Relaxed surfaces of Mg2PdAg (P4/mmm)

Miller indices refer to the conventional cell with roughly a = 3.2 Å, c = 6.6 Å. A slab's termination, or an adsorbate's site, needn't be the most stable one. Unless it was free, the lattice is the bulk crystal's, which may come from another functional.

A (110) slab (4 Ag, 8 Mg and 4 Pd atoms), relaxed in r2SCAN:
16
Lattice="4.5216 0 0 0 6.6096 0 0 0 21.1825" pbc="T T F"
Mg 2.261 1.543 7.136
Mg 2.261 5.067 7.136
Ag 0 3.305 7.34
Pd 0 0 7.387
Pd 2.261 0 9.443
Ag 2.261 3.305 9.438
Mg 0 1.541 9.503
Mg 0 5.069 9.503
Pd 0 0 11.74
Mg 2.261 1.541 11.679
Ag 0 3.305 11.745
Mg 2.261 5.069 11.679
Pd 2.261 0 13.795
Ag 2.261 3.305 13.842
Mg 0 1.543 14.047
Mg 0 5.067 14.047

A (110) slab with OH added as an adsorbate (8 Ag, 1 H, 16 Mg, 1 O and 8 Pd atoms), relaxed in r2SCAN with the first 16 atoms held:
34
Lattice="4.5216 6.6096 0 -4.5216 6.6096 0 0 0 21.1825" pbc="T T F"
Mg -2.261 5.067 5.886
Mg 2.261 5.067 5.886
Mg -2.261 8.152 5.886
Mg 2.261 8.152 5.886
Pd 0 0 6.137
Ag 0 3.305 6.09
Pd 0 6.61 6.137
Ag 0 9.914 6.09
Ag -2.261 3.305 8.188
Ag 2.261 3.305 8.188
Pd -2.261 6.61 8.193
Pd 2.261 6.61 8.193
Mg 0 1.541 8.253
Mg 0 5.069 8.253
Mg 0 8.15 8.253
Mg 0 11.678 8.253
Mg -2.253 5.068 10.424
Mg 2.253 5.068 10.423
Mg -2.268 8.152 10.423
Mg 2.269 8.152 10.424
Ag -0.001 3.305 10.488
Pd 0.001 6.668 10.519
Ag 0 9.915 10.459
Pd 0.001 13.161 10.519
Pd -2.26 6.612 12.539
Pd 2.262 6.609 12.539
Ag -2.108 3.305 12.574
Ag 2.112 3.305 12.571
Mg 0.001 1.474 12.797
Mg 0.001 5.137 12.797
Mg 0.001 8.215 12.89
Mg 0.001 11.615 12.889
O 0.02 9.915 13.951
H 0.035 9.916 14.913

A (110) slab with O2H added as an adsorbate (8 Ag, 1 H, 16 Mg, 2 O and 8 Pd atoms), relaxed in r2SCAN with the first 16 atoms held:
35
Lattice="4.5216 6.6096 0 -4.5216 6.6096 0 0 0 21.1825" pbc="T T F"
Mg -2.261 5.067 5.886
Mg 2.261 5.067 5.886
Mg -2.261 8.152 5.886
Mg 2.261 8.152 5.886
Pd 0 0 6.137
Ag 0 3.305 6.09
Pd 0 6.61 6.137
Ag 0 9.914 6.09
Ag -2.261 3.305 8.188
Ag 2.261 3.305 8.188
Pd -2.261 6.61 8.193
Pd 2.261 6.61 8.193
Mg 0 1.541 8.253
Mg 0 5.069 8.253
Mg 0 8.15 8.253
Mg 0 11.678 8.253
Mg -2.276 5.064 10.397
Mg 2.258 5.064 10.423
Mg 2.25 8.14 10.399
Mg -2.265 8.164 10.428
Pd 0.005 0.05 10.511
Ag -0.018 3.308 10.522
Pd -0.007 6.568 10.514
Ag -0.038 9.908 10.493
Pd -2.264 6.572 12.504
Pd 2.248 6.62 12.524
Ag 2.169 9.886 12.507
Ag -2.149 9.97 12.598
Mg -0.004 8.12 12.773
Mg 0.005 11.705 12.765
Mg -0.03 1.54 12.898
Mg -0.014 5.058 12.906
O 0.752 2.806 14.231
O -0.037 3.999 14.673
H -0.867 3.607 14.985

A (110) slab with O2H added as an adsorbate (8 Ag, 1 H, 16 Mg, 2 O and 8 Pd atoms), relaxed in r2SCAN with the first 16 atoms held:
35
Lattice="4.5216 6.6096 0 -4.5216 6.6096 0 0 0 21.1825" pbc="T T F"
Mg -2.261 5.067 5.886
Mg 2.261 5.067 5.886
Mg -2.261 8.152 5.886
Mg 2.261 8.152 5.886
Pd 0 0 6.137
Ag 0 3.305 6.09
Pd 0 6.61 6.137
Ag 0 9.914 6.09
Ag -2.261 3.305 8.188
Ag 2.261 3.305 8.188
Pd -2.261 6.61 8.193
Pd 2.261 6.61 8.193
Mg 0 1.541 8.253
Mg 0 5.069 8.253
Mg 0 8.15 8.253
Mg 0 11.678 8.253
Mg -2.241 5.066 10.423
Mg 2.279 5.075 10.401
Mg 2.279 8.143 10.4
Mg -2.241 8.153 10.423
Ag 0.034 3.257 10.52
Pd -4.498 6.61 10.523
Pd -0.006 6.609 10.506
Ag 0.034 9.962 10.521
Pd -2.062 6.609 12.526
Pd 2.25 6.61 12.495
Ag -2.21 3.26 12.568
Ag -2.21 9.957 12.57
Mg 0.069 5.033 12.779
Mg 0.068 8.185 12.779
Mg 0.026 1.554 12.883
Mg 0.026 11.664 12.883
O -3.842 6.609 13.971
O -3.755 6.6 15.46
H -2.795 6.657 15.563
